Relaxed point defects in MgSiN2 (I-42d)

Each is one defect in a periodic cell, named by the atoms that it adds and removes. Nearby atoms may have rearranged, and its site needn't be the most stable one. Unless it was free, the lattice is the bulk crystal's, which may come from another functional.

One interstitial H atom (HMg6N12Si6, net moment 1 μB), relaxed in r2SCAN with the lattice free:
25
Lattice="-6.9201 -6.9239 -4.0166 4.6225 9.2234 -0.0018 13.8416 13.8481 -0.0037" pbc="T T T"
Si 9.232 13.804 -3.953
Mg 11.555 16.136 -3.955
Si 0.009 4.574 -3.941
Mg 2.295 6.851 -3.903
Si 4.638 9.207 -3.936
Mg 6.935 11.508 -3.946
N 5.468 5.77 -2.996
N -3.754 -3.508 -2.925
N 0.878 1.139 -2.934
N 8.38 12.656 -2.937
N 12.992 17.278 -2.938
N 3.784 8.085 -2.846
Si 0.021 2.288 -1.931
Mg 2.319 4.574 -1.925
Si 4.654 6.865 -1.893
Mg 6.932 9.208 -1.939
Si 9.224 11.495 -1.933
Mg 11.514 13.834 -1.91
N 1.169 3.149 -0.925
N 3.465 6.016 -0.924
N 5.787 7.789 -0.919
N 8.074 10.639 -0.931
N 10.371 12.337 -0.932
N 12.728 15.285 -0.917
H 10.482 14.81 -0.698
